Relaxed structures: Pnma ZrPtGe(001) on R-3m KErTe2(0001)

4 cells of ZrPtGe(001) on 6 of KErTe2(0001), with [1-10] along [1-100]; the film is strained by −0.5% and −3.6% in the plane and +2.0% along its normal. The learned potential PET-MAD placed the film on the substrate, for up to three pairs of terminations. DFT then relaxed up to 6 Å on each side of the interface, with the rest of the substrate held and the rest of the film rigid, and the same atoms of each slab alone.

The interface (18 Er, 24 Ge, 18 K, 24 Pt, 36 Te and 24 Zr atoms), relaxed in r2SCAN+rVV10:
144
Lattice="-6.6427 -3.8352 0 6.6427 -11.5056 0 0 0 50.4" pbc="T T F"
K 2.202 -11.517 6.818
K -0.013 -7.682 6.818
K -2.227 -3.847 6.818
Te -0.033 -12.805 8.819
Te -2.247 -8.97 8.819
Te 2.25 -8.931 8.819
Te -4.461 -5.135 8.819
Te 0.036 -5.095 8.819
Te -2.178 -1.26 8.819
Er -0.017 -10.239 10.549
Er -2.231 -6.404 10.549
Er -4.446 -2.569 10.549
Er 4.442 -10.223 10.566
Er 2.228 -6.388 10.566
Er 0.013 -2.553 10.566
Te 2.214 -11.506 12.285
Te 0 -7.67 12.285
Te 4.429 -7.67 12.285
Te -2.214 -3.835 12.285
Te 2.214 -3.835 12.285
Te 0 0 12.285
K 0 -12.784 14.639
K -2.214 -8.949 14.639
K 2.214 -8.949 14.639
K -4.429 -5.114 14.639
K 0 -5.114 14.639
K -2.214 -1.278 14.639
Te 0 -10.227 16.993
Te 4.428 -10.227 16.993
Te -2.214 -6.392 16.993
Te 2.214 -6.392 16.993
Te -4.429 -2.557 16.993
Te 0 -2.557 16.993
Er 2.214 -11.506 18.693
Er 0 -7.67 18.693
Er 4.429 -7.67 18.693
Er -2.214 -3.835 18.693
Er 2.214 -3.835 18.693
Er 0 0 18.693
Te 0 -12.784 20.392
Te -2.214 -8.949 20.392
Te 2.214 -8.949 20.392
Te -4.429 -5.114 20.392
Te 0 -5.114 20.392
Te -2.214 -1.278 20.392
K 0 -10.227 22.746
K 4.428 -10.227 22.746
K -2.214 -6.392 22.746
K 2.214 -6.392 22.746
K -4.429 -2.557 22.746
K 0 -2.557 22.746
Te 2.214 -11.506 25.1
Te 0 -7.67 25.1
Te 4.429 -7.67 25.1
Te -2.214 -3.835 25.1
Te 2.214 -3.835 25.1
Te 0 0 25.1
Er 0.002 -12.795 26.786
Er -2.243 -8.966 26.81
Er 2.228 -8.937 26.832
Er -4.445 -5.105 26.812
Er 0.015 -5.108 26.84
Er -2.201 -1.272 26.837
Te 2.181 -14.043 28.497
Te -0.025 -10.271 28.463
Te 4.485 -10.194 28.471
Te -2.255 -6.41 28.456
Te 0.038 -2.538 28.527
Te 2.224 -6.385 28.551
K 2.324 -11.331 30.642
K -0.175 -7.815 30.628
K -2.258 -3.855 30.584
Pt 3.744 -12.733 33.312
Pt 0.295 -10.692 33.289
Ge 4.976 -10.422 33.309
Pt -2.931 -8.822 33.285
Ge 1.66 -8.469 33.342
Ge -1.696 -6.539 33.344
Ge -5.011 -4.665 33.318
Pt 0.226 -3.018 33.291
Zr 4.263 -7.802 33.943
Zr 0.937 -13.538 33.961
Zr 0.929 -5.834 33.963
Zr -2.43 -3.961 34.063
Zr 2.631 -10.619 34.961
Zr -0.698 -8.688 34.989
Zr -4.028 -6.787 34.983
Zr -0.686 -1.018 34.995
Ge 3.26 -13.299 35.627
Ge -0.049 -11.399 35.593
Ge -3.372 -9.484 35.582
Ge -0.038 -3.722 35.605
Pt 5.298 -9.788 35.883
Pt 1.976 -7.874 35.887
Pt -1.331 -5.967 35.903
Pt -4.676 -4.036 35.903
Pt 1.27 -12.92 37.004
Pt -2.04 -10.999 36.992
Pt 1.286 -5.259 36.995
Pt -2.036 -3.333 36.998
Ge -0.005 -15.132 37.437
Ge 3.324 -9.382 37.415
Ge 0.007 -7.473 37.433
Ge -3.316 -5.548 37.422
Zr 4.041 -11.986 37.886
Zr 0.721 -10.079 37.87
Zr -2.605 -8.162 37.866
Zr 0.723 -2.404 37.878
Zr -0.943 -12.945 38.991
Zr 2.379 -7.192 38.991
Zr -0.943 -5.274 38.991
Zr -4.264 -3.357 38.991
Ge 1.668 -12.265 39.441
Ge -1.653 -10.348 39.441
Ge 1.668 -4.595 39.441
Ge -1.653 -2.677 39.441
Pt 2.941 -10.055 39.853
Pt -0.38 -8.138 39.853
Pt -3.702 -6.22 39.853
Pt -0.38 -0.467 39.853
Pt 3.644 -12.676 40.95
Pt 0.322 -10.759 40.95
Pt -2.999 -8.841 40.95
Pt 0.322 -3.088 40.95
Ge 4.927 -10.457 41.262
Ge 1.605 -8.539 41.262
Ge -1.716 -6.622 41.262
Ge -5.037 -4.704 41.262
Zr 0.963 -13.487 41.91
Zr 4.285 -7.734 41.91
Zr 0.963 -5.816 41.91
Zr -2.358 -3.899 41.91
Zr 2.573 -10.696 42.894
Zr -0.749 -8.778 42.894
Zr -4.07 -6.861 42.894
Zr -0.749 -1.108 42.894
Pt 5.348 -9.736 43.549
Pt 2.027 -7.819 43.549
Pt -1.295 -5.901 43.549
Pt -4.616 -3.984 43.549
Ge 3.303 -13.267 43.562
Ge -0.018 -11.349 43.562
Ge -3.339 -9.432 43.562
Ge -0.018 -3.679 43.562

The strained slab of Pnma ZrPtGe(001) alone (24 Ge, 24 Pt and 24 Zr atoms), relaxed in r2SCAN+rVV10:
72
Lattice="-6.6427 -3.8352 0 6.6427 -11.5056 0 0 0 24" pbc="T T F"
Pt 3.651 -12.642 6.877
Pt 0.328 -10.724 6.877
Ge 4.954 -10.397 6.883
Pt -2.992 -8.807 6.877
Ge 1.632 -8.479 6.884
Ge -1.689 -6.562 6.884
Ge -5.01 -4.644 6.884
Pt 0.328 -3.054 6.877
Zr 0.912 -13.544 7.529
Zr 4.233 -7.792 7.529
Zr 0.912 -5.874 7.529
Zr -2.409 -3.957 7.529
Zr 2.62 -10.61 8.55
Zr -0.701 -8.692 8.551
Zr -4.023 -6.775 8.55
Zr -0.701 -1.022 8.551
Ge 3.26 -13.322 9.165
Ge -0.061 -11.404 9.166
Ge 3.26 -5.652 9.165
Ge -0.061 -3.734 9.166
Pt 5.289 -9.795 9.453
Pt 1.968 -7.877 9.453
Pt -1.354 -5.959 9.453
Pt -4.675 -4.042 9.453
Pt 1.276 -12.922 10.558
Pt -2.046 -11.004 10.558
Pt 1.276 -5.252 10.558
Pt -2.046 -3.334 10.558
Ge -0.004 -15.135 10.991
Ge 3.318 -9.382 10.991
Ge -0.004 -7.464 10.991
Ge -3.325 -5.547 10.991
Zr 4.034 -11.993 11.434
Zr 0.713 -10.076 11.434
Zr -2.609 -8.158 11.434
Zr 0.713 -2.405 11.434
Zr -0.95 -12.945 12.552
Zr 2.371 -7.192 12.552
Zr -0.95 -5.275 12.552
Zr -4.271 -3.357 12.552
Ge 1.661 -12.266 13.002
Ge -1.66 -10.348 13.002
Ge 1.661 -4.595 13.002
Ge -1.66 -2.678 13.002
Pt 2.934 -10.056 13.415
Pt -0.388 -8.138 13.415
Pt -3.709 -6.22 13.415
Pt -0.388 -0.468 13.415
Pt 3.636 -12.677 14.512
Pt 0.315 -10.759 14.512
Pt -3.006 -8.841 14.512
Pt 0.315 -3.088 14.512
Ge 4.919 -10.457 14.823
Ge 1.598 -8.54 14.823
Ge -1.723 -6.622 14.823
Ge -5.045 -4.704 14.823
Zr 0.956 -13.487 15.472
Zr 4.277 -7.734 15.472
Zr 0.956 -5.817 15.472
Zr -2.365 -3.899 15.472
Zr 2.565 -10.696 16.455
Zr -0.756 -8.779 16.455
Zr -4.077 -6.861 16.455
Zr -0.756 -1.108 16.455
Ge 3.296 -13.267 17.124
Ge -0.025 -11.35 17.124
Pt 5.341 -9.737 17.111
Ge -3.347 -9.432 17.124
Pt 2.019 -7.819 17.111
Pt -1.302 -5.902 17.111
Pt -4.623 -3.984 17.111
Ge -0.025 -3.679 17.124

The interface (18 Er, 24 Ge, 18 K, 24 Pt, 36 Te and 24 Zr atoms), relaxed in r2SCAN+rVV10:
144
Lattice="-6.6427 -3.8352 0 6.6427 -11.5056 0 0 0 50.4" pbc="T T F"
K 2.202 -11.517 6.63
K -0.013 -7.682 6.63
K -2.227 -3.847 6.63
Te -0.033 -12.805 8.631
Te -2.247 -8.97 8.631
Te 2.25 -8.931 8.632
Te -4.461 -5.135 8.631
Te 0.036 -5.095 8.632
Te -2.178 -1.26 8.632
Er -0.017 -10.239 10.361
Er 4.442 -10.223 10.378
Er -2.231 -6.404 10.361
Er 2.228 -6.388 10.378
Er -4.446 -2.569 10.361
Er 0.013 -2.553 10.378
Te 2.214 -11.506 12.098
Te 0 -7.67 12.098
Te 4.429 -7.67 12.098
Te -2.214 -3.835 12.098
Te 2.214 -3.835 12.098
Te 0 0 12.098
K 0 -12.784 14.452
K -2.214 -8.949 14.452
K 2.214 -8.949 14.452
K -4.429 -5.114 14.452
K 0 -5.114 14.452
K -2.214 -1.278 14.452
Te 0 -10.227 16.806
Te 4.428 -10.227 16.806
Te -2.214 -6.392 16.806
Te 2.214 -6.392 16.806
Te -4.429 -2.557 16.806
Te 0 -2.557 16.806
Er 2.214 -11.506 18.505
Er 0 -7.67 18.505
Er 4.429 -7.67 18.505
Er -2.214 -3.835 18.505
Er 2.214 -3.835 18.505
Er 0 0 18.505
Te 0 -12.784 20.205
Te -2.214 -8.949 20.205
Te 2.214 -8.949 20.205
Te -4.429 -5.114 20.205
Te 0 -5.114 20.205
Te -2.214 -1.278 20.205
K 0 -10.227 22.559
K 4.428 -10.227 22.559
K -2.214 -6.392 22.559
K 2.214 -6.392 22.559
K -4.429 -2.557 22.559
K 0 -2.557 22.559
Te 2.214 -11.506 24.913
Te 0 -7.67 24.913
Te 4.429 -7.67 24.913
Te -2.214 -3.835 24.913
Te 2.214 -3.835 24.913
Te 0 0 24.913
Er -0.015 -12.793 26.625
Er 4.446 -12.771 26.644
Er -2.245 -8.958 26.626
Er -4.421 -5.119 26.599
Er 2.224 -8.934 26.658
Er 0.019 -5.113 26.652
Te -0.049 -10.225 28.277
Te 4.451 -10.204 28.348
Te -2.244 -6.413 28.299
Te -4.44 -2.592 28.284
Te 0.07 -2.52 28.279
Te 2.231 -6.378 28.377
K 2.097 -11.562 30.361
K -2.063 -3.803 30.36
K -0.114 -7.716 30.564
Pt -3.231 -9.648 32.8
Pt 3.425 -9.646 32.837
Pt -3.244 -5.873 32.835
Pt -3.273 -1.985 32.893
Ge -4.505 -3.94 33.436
Ge 2.088 -3.935 33.391
Ge 2.178 -7.729 33.472
Ge 2.197 -11.547 33.61
Pt -1.481 -11.559 33.695
Pt 5.136 -11.585 33.707
Pt -1.491 -7.747 33.697
Pt -1.524 -3.919 33.712
Zr 0.433 -13.506 34.344
Zr 0.418 -2.006 34.342
Zr 0.429 -9.636 34.371
Zr 0.417 -5.836 34.368
Zr -2.763 -9.661 35.441
Zr 3.908 -9.654 35.477
Zr -2.771 -5.83 35.459
Zr -2.746 -2.003 35.499
Ge -0.788 -11.576 36.05
Ge 5.86 -11.583 36.053
Ge -0.806 -7.744 36.062
Ge -0.79 -3.917 36.059
Pt 1.838 -3.909 36.146
Pt 1.837 -11.578 36.2
Pt 1.841 -7.74 36.158
Pt -4.802 -3.911 36.158
Pt -0.144 -13.494 37.448
Pt -0.142 -9.657 37.447
Pt -0.141 -5.829 37.451
Pt -0.143 -1.993 37.451
Ge 2.369 -13.505 37.848
Ge 2.374 -9.656 37.842
Ge -4.273 -5.831 37.84
Ge 2.374 -5.824 37.836
Zr 4.285 -11.583 38.31
Zr -2.358 -7.748 38.31
Zr 4.285 -7.748 38.31
Zr -2.358 -3.913 38.31
Zr 1.003 -11.58 39.459
Zr 1.002 -7.745 39.459
Zr -5.64 -3.91 39.459
Zr 1.002 -3.91 39.459
Ge -0.929 -13.501 39.832
Ge -0.929 -9.665 39.832
Ge -0.929 -5.83 39.832
Ge -0.929 -1.995 39.832
Pt 3.09 -13.498 40.322
Pt 3.09 -9.663 40.322
Pt -3.553 -5.828 40.322
Pt 3.09 -5.828 40.322
Pt -1.621 -11.582 41.227
Pt 5.022 -11.582 41.227
Pt -1.621 -7.746 41.227
Pt -1.621 -3.911 41.227
Ge 2.376 -11.585 41.988
Ge -4.267 -7.75 41.988
Ge 2.376 -7.75 41.988
Ge -4.267 -3.915 41.988
Zr 0.456 -13.503 42.261
Zr 0.456 -9.668 42.261
Zr 0.456 -5.833 42.261
Zr 0.456 -1.998 42.261
Zr -2.638 -9.665 43.113
Zr 4.005 -9.665 43.113
Zr -2.638 -5.83 43.113
Zr -2.638 -1.995 43.113
Ge -0.867 -11.586 43.772
Ge 5.776 -11.586 43.772
Ge -0.867 -7.751 43.772
Ge -0.867 -3.916 43.772

The strained slab of Pnma ZrPtGe(001) alone (24 Ge, 24 Pt and 24 Zr atoms), relaxed in r2SCAN+rVV10:
72
Lattice="-6.6427 -3.8352 0 6.6427 -11.5056 0 0 0 24" pbc="T T F"
Pt -3.277 -9.657 6.534
Pt 3.367 -9.66 6.534
Pt -3.276 -5.825 6.534
Pt -3.277 -1.986 6.534
Ge 2.099 -11.576 7.129
Ge 2.106 -7.741 7.133
Ge -4.537 -3.906 7.133
Ge 2.1 -3.905 7.13
Pt -1.54 -11.571 7.388
Pt 5.104 -11.571 7.388
Pt -1.539 -7.736 7.389
Pt -1.54 -3.9 7.388
Zr 0.386 -13.495 8.028
Zr 0.386 -9.658 8.028
Zr 0.386 -5.825 8.027
Zr 0.387 -1.988 8.028
Zr -2.796 -9.657 9.147
Zr 3.847 -9.658 9.147
Zr -2.796 -5.822 9.147
Zr -2.796 -1.986 9.147
Ge -0.827 -11.577 9.735
Ge 5.816 -11.577 9.736
Ge -0.827 -7.742 9.736
Ge -0.827 -3.907 9.735
Pt 1.8 -11.572 9.834
Pt 1.801 -7.737 9.835
Pt -4.842 -3.902 9.835
Pt 1.8 -3.902 9.834
Pt -0.184 -13.492 11.125
Pt -0.184 -9.657 11.125
Pt -0.184 -5.821 11.125
Pt -0.184 -1.986 11.125
Ge 2.329 -13.492 11.519
Ge 2.329 -9.657 11.519
Ge -4.314 -5.822 11.519
Ge 2.329 -5.822 11.519
Zr 4.242 -11.577 11.988
Zr -2.401 -7.742 11.988
Zr 4.242 -7.742 11.988
Zr -2.401 -3.907 11.988
Zr 0.96 -11.575 13.136
Zr 0.96 -7.739 13.136
Zr -5.683 -3.904 13.136
Zr 0.96 -3.904 13.136
Ge -0.972 -13.495 13.509
Ge -0.972 -9.66 13.509
Ge -0.972 -5.824 13.509
Ge -0.972 -1.989 13.509
Pt 3.047 -13.493 13.999
Pt 3.047 -9.658 13.999
Pt -3.596 -5.822 13.999
Pt 3.047 -5.822 13.999
Pt -1.663 -11.576 14.905
Pt 4.979 -11.576 14.905
Pt -1.663 -7.741 14.905
Pt -1.663 -3.905 14.905
Ge 2.333 -11.579 15.665
Ge -4.31 -7.744 15.665
Ge 2.333 -7.744 15.665
Ge -4.31 -3.909 15.665
Zr 0.414 -13.498 15.938
Zr 0.414 -9.662 15.938
Zr 0.413 -5.827 15.938
Zr 0.413 -1.992 15.938
Zr -2.68 -9.66 16.791
Zr 3.962 -9.66 16.791
Zr -2.68 -5.824 16.791
Zr -2.681 -1.989 16.791
Ge -0.91 -11.58 17.45
Ge 5.733 -11.58 17.45
Ge -0.909 -7.745 17.45
Ge -0.909 -3.91 17.45

The interface (18 Er, 24 Ge, 18 K, 24 Pt, 36 Te and 24 Zr atoms), relaxed in r2SCAN+rVV10:
144
Lattice="-6.6427 -3.8352 0 6.6427 -11.5056 0 0 0 51.2" pbc="T T F"
K 2.202 -11.517 6.87
K -0.013 -7.682 6.87
K -2.227 -3.847 6.87
Te -0.033 -12.805 8.87
Te -2.247 -8.97 8.87
Te 2.25 -8.931 8.871
Te -4.461 -5.135 8.87
Te 0.036 -5.095 8.871
Te -2.178 -1.26 8.871
Er -0.017 -10.239 10.601
Er 4.442 -10.223 10.618
Er -2.231 -6.404 10.601
Er 2.228 -6.388 10.618
Er -4.446 -2.569 10.601
Er 0.013 -2.553 10.618
Te 2.214 -11.506 12.337
Te 0 -7.67 12.337
Te 4.429 -7.67 12.337
Te -2.214 -3.835 12.337
Te 2.214 -3.835 12.337
Te 0 0 12.337
K 0 -12.784 14.691
K -2.214 -8.949 14.691
K 2.214 -8.949 14.691
K -4.429 -5.114 14.691
K 0 -5.114 14.691
K -2.214 -1.278 14.691
Te 0 -10.227 17.045
Te 4.428 -10.227 17.045
Te -2.214 -6.392 17.045
Te 2.214 -6.392 17.045
Te -4.429 -2.557 17.045
Te 0 -2.557 17.045
Er 2.214 -11.506 18.745
Er 0 -7.67 18.745
Er 4.429 -7.67 18.745
Er -2.214 -3.835 18.745
Er 2.214 -3.835 18.745
Er 0 0 18.745
Te 0 -12.784 20.444
Te -2.214 -8.949 20.444
Te 2.214 -8.949 20.444
Te -4.429 -5.114 20.444
Te 0 -5.114 20.444
Te -2.214 -1.278 20.444
K 0 -10.227 22.798
K 4.428 -10.227 22.798
K -2.214 -6.392 22.798
K 2.214 -6.392 22.798
K -4.429 -2.557 22.798
K 0 -2.557 22.798
Te 2.214 -11.506 25.152
Te 0 -7.67 25.152
Te 4.429 -7.67 25.152
Te -2.214 -3.835 25.152
Te 2.214 -3.835 25.152
Te 0 0 25.152
Er 0.008 -12.786 26.838
Er -4.44 -5.116 26.832
Er -2.252 -8.978 26.874
Er 2.222 -8.931 26.888
Er 0.019 -5.115 26.886
Er -2.192 -1.272 26.87
Te -0.021 -10.252 28.543
Te 4.496 -10.192 28.514
Te -2.26 -6.407 28.504
Te -4.444 -2.586 28.531
Te 0.054 -2.529 28.545
Te 2.191 -6.406 28.639
K 2.364 -11.489 30.549
K -2.126 -3.839 30.624
K -0.424 -7.839 30.812
Ge -2.562 -9.672 33.399
Ge 4.077 -9.682 33.398
Ge -2.583 -5.837 33.403
Ge -2.587 -1.982 33.425
Zr 2.25 -3.926 33.932
Zr 2.281 -7.748 33.978
Zr -4.406 -3.913 33.972
Zr 2.263 -11.575 34.075
Zr -1.276 -11.59 34.905
Zr 5.374 -11.586 34.917
Zr -1.284 -7.743 34.916
Zr -1.281 -3.912 34.911
Ge 0.684 -5.836 35.142
Ge 0.669 -13.511 35.187
Ge 0.667 -9.654 35.16
Ge 0.681 -2.012 35.154
Pt 3.264 -9.67 35.908
Pt -3.387 -5.843 35.883
Pt 3.265 -5.832 35.892
Pt -3.383 -2.02 35.907
Pt 1.314 -11.589 36.841
Pt 1.314 -7.752 36.828
Pt -5.329 -3.932 36.83
Pt 1.312 -3.926 36.824
Ge 3.941 -11.596 37.307
Ge -2.704 -7.752 37.306
Ge 3.941 -7.747 37.306
Ge -2.699 -3.935 37.308
Zr -0.744 -5.844 37.646
Zr -0.75 -2.01 37.648
Zr -0.757 -13.513 37.661
Zr -0.75 -9.675 37.655
Zr 2.482 -13.516 38.827
Zr 2.483 -9.673 38.829
Zr -4.161 -5.844 38.824
Zr 2.483 -5.838 38.825
Ge 0.568 -11.593 39.305
Ge 0.568 -7.758 39.305
Ge -6.074 -3.922 39.305
Ge 0.568 -3.922 39.305
Pt -1.955 -11.59 39.679
Pt 4.688 -11.59 39.679
Pt -1.955 -7.755 39.679
Pt -1.955 -3.92 39.679
Pt 0.069 -13.508 40.945
Pt 0.069 -9.673 40.945
Pt 0.069 -5.837 40.945
Pt 0.069 -2.002 40.945
Ge -2.529 -9.675 41.078
Ge 4.114 -9.675 41.078
Ge -2.529 -5.84 41.078
Ge -2.529 -2.004 41.078
Zr 2.131 -11.592 41.664
Zr 2.131 -7.757 41.664
Zr -4.512 -3.922 41.664
Zr 2.131 -3.922 41.664
Zr -1.292 -11.591 42.802
Zr 5.351 -11.591 42.802
Zr -1.292 -7.756 42.802
Zr -1.292 -3.921 42.802
Pt -3.242 -9.67 43.418
Pt 3.401 -9.67 43.418
Pt -3.242 -5.835 43.418
Pt -3.242 -2 43.418
Ge 0.422 -13.509 43.662
Ge 0.422 -9.673 43.662
Ge 0.421 -5.838 43.662
Ge 0.421 -2.003 43.662
Pt 1.658 -11.592 44.277
Pt 1.658 -7.757 44.277
Pt -4.985 -3.922 44.277
Pt 1.658 -3.922 44.277

The strained slab of Pnma ZrPtGe(001) alone (24 Ge, 24 Pt and 24 Zr atoms), relaxed in r2SCAN+rVV10:
72
Lattice="-6.6427 -3.8352 0 6.6427 -11.5056 0 0 0 24" pbc="T T F"
Ge -2.537 -9.696 6.591
Ge 4.106 -9.696 6.591
Ge -2.537 -5.861 6.591
Ge -2.537 -2.025 6.591
Zr 2.297 -11.611 7.157
Zr -4.346 -7.775 7.157
Zr 2.297 -7.775 7.158
Zr -4.346 -3.94 7.157
Zr -1.246 -11.61 8.09
Zr 5.397 -11.609 8.09
Zr -1.246 -7.774 8.09
Zr -1.246 -3.939 8.09
Ge 0.71 -13.531 8.325
Ge 0.708 -9.696 8.32
Ge 0.709 -5.861 8.324
Ge 0.709 -2.025 8.322
Pt 3.292 -9.7 9.08
Pt -3.351 -5.865 9.08
Pt 3.291 -5.865 9.079
Pt -3.351 -2.03 9.079
Pt 1.352 -11.617 10.006
Pt 1.352 -7.783 10.006
Pt -5.291 -3.947 10.006
Pt 1.352 -3.947 10.006
Ge 3.978 -11.617 10.483
Ge -2.665 -7.782 10.483
Ge 3.978 -7.781 10.483
Ge -2.665 -3.946 10.483
Zr -0.71 -13.537 10.822
Zr -0.709 -9.702 10.821
Zr -0.71 -5.867 10.822
Zr -0.71 -2.032 10.821
Zr 2.52 -13.536 12.002
Zr 2.52 -9.701 12.002
Zr -4.123 -5.865 12.002
Zr 2.52 -5.865 12.002
Ge 0.608 -11.616 12.479
Ge 0.608 -7.781 12.479
Ge -6.035 -3.946 12.479
Ge 0.608 -3.946 12.479
Pt -1.915 -11.614 12.853
Pt 4.728 -11.614 12.853
Pt -1.915 -7.779 12.853
Pt -1.915 -3.944 12.853
Pt 0.109 -13.532 14.118
Pt 0.109 -9.696 14.118
Pt 0.109 -5.861 14.118
Pt 0.109 -2.026 14.118
Ge -2.489 -9.698 14.252
Ge 4.154 -9.698 14.252
Ge -2.489 -5.863 14.252
Ge -2.489 -2.028 14.252
Zr 2.17 -11.616 14.837
Zr 2.17 -7.781 14.837
Zr -4.472 -3.946 14.837
Zr 2.17 -3.946 14.837
Zr -1.252 -11.615 15.976
Zr 5.391 -11.615 15.976
Zr -1.252 -7.779 15.976
Zr -1.252 -3.944 15.976
Pt -3.202 -9.694 16.591
Pt 3.441 -9.694 16.591
Pt -3.202 -5.859 16.591
Pt -3.202 -2.023 16.591
Ge 0.461 -13.532 16.836
Ge 0.461 -9.697 16.836
Ge 0.461 -5.862 16.836
Ge 0.461 -2.027 16.836
Pt 1.698 -11.616 17.451
Pt 1.698 -7.781 17.451
Pt -4.945 -3.946 17.451
Pt 1.698 -3.946 17.451
